Relaxed point defects in AgFeMo2O8 (C2/c)

Each is one defect in a periodic cell, named by the atoms that it adds and removes. Nearby atoms may have rearranged, and its site needn't be the most stable one. Unless it was free, the lattice is the bulk crystal's, which may come from another functional.

One O vacancy (Ag8Fe8Mo16O63, net moment 0.7 μB), relaxed in r2SCAN+rVV10:
95
Lattice="0 10.275 0 -9.8959 -15.4125 -0.0007 -0.3099 0 13.3892" pbc="T T T"
O -8.806 -8.697 0.443
O -3.907 4.169 0.385
O -3.931 -0.954 0.455
O -6.589 -1.868 0.816
O -6.505 -7.102 1.043
O -1.52 0.537 1.049
O -1.537 5.72 1.019
Mo -3.216 -4.949 1.507
O -4.295 -3.495 1.51
O -9.179 -11.207 1.643
Mo -8.125 -7.594 1.614
Mo -3.223 0.199 1.571
O -4.286 1.651 1.603
O -9.287 -6.213 1.661
Mo -7.708 -1.75 2.153
O -8.12 -3.301 2.775
O -8.031 -8.504 3.125
O -3.283 -0.55 3.134
O -3.23 4.585 3.076
Ag -5.008 -7.195 3.321
Ag -0.093 0.513 3.255
Ag -0.235 5.754 3.269
Ag -4.726 -2.345 3.401
O -6.844 -0.724 3.454
O -1.914 2.03 3.523
O -6.897 -5.798 3.599
O -2.005 7.198 3.579
Mo -6.895 -9.952 5.028
O -5.787 -8.583 5.049
O -5.808 -3.476 5.003
O -0.815 -0.864 5.005
O -0.808 4.278 4.999
Mo -6.864 -4.935 5.107
Mo -1.921 -2.281 5.126
Mo -1.911 2.836 5.057
O -8.521 -4.451 5.606
O -3.572 3.236 5.612
O -8.475 -9.535 5.658
O -3.572 -1.845 5.686
O -6.214 -0.834 6.121
O -1.208 1.689 6.186
O -1.207 6.827 6.225
O -6.149 -6.024 6.282
Fe -5.114 -2.521 6.696
Fe -0.158 0.039 6.671
Fe -0.167 5.171 6.688
Fe -5.069 -7.64 6.759
O -8.964 -11.867 7.105
O -8.981 -6.719 7.191
O -4.017 -4.161 7.182
O -4.055 0.982 7.196
O -1.714 -0.635 7.649
O -6.653 -3.207 7.688
O -1.695 4.487 7.708
O -6.635 -8.264 7.783
Mo -8.298 -2.753 8.246
O -9.372 -9.323 8.317
Mo -8.297 -7.874 8.334
O -9.419 -4.166 8.314
Mo -3.338 -0.194 8.296
Mo -3.304 4.982 8.314
O -4.482 -1.578 8.356
O -4.401 3.562 8.402
O -8.234 -12.225 9.779
O -3.256 0.589 9.844
O -8.338 -7.099 9.889
O -3.202 -4.478 9.858
Ag -5.266 -3.145 9.936
Ag -10.107 -10.824 9.959
Ag -5.144 2.049 10.035
Ag -0.275 9.83 9.997
O -2.033 -2.021 10.095
O -7.045 -9.642 10.199
O -7.132 -4.573 10.228
O -1.993 3.097 10.293
Mo -2.171 -2.959 11.551
O -5.93 -1.638 11.623
O -1.019 5.941 11.648
Mo -7.04 -10.495 11.708
O -5.991 -6.804 11.717
Mo -7.1 -5.379 11.764
O -0.982 0.81 11.809
Mo -2.054 2.267 11.811
O -8.695 -10.928 12.237
O -3.822 -3.3 12.168
O -3.735 1.881 12.325
O -8.728 -5.759 12.44
O -1.523 -1.877 12.81
O -6.351 -9.375 12.888
O -6.381 -4.22 12.864
O -1.352 3.375 12.984
Fe -5.274 -2.594 13.243
Fe -5.294 -7.744 13.324
Fe -0.332 5.062 13.296
Fe -0.52 9.893 13.335
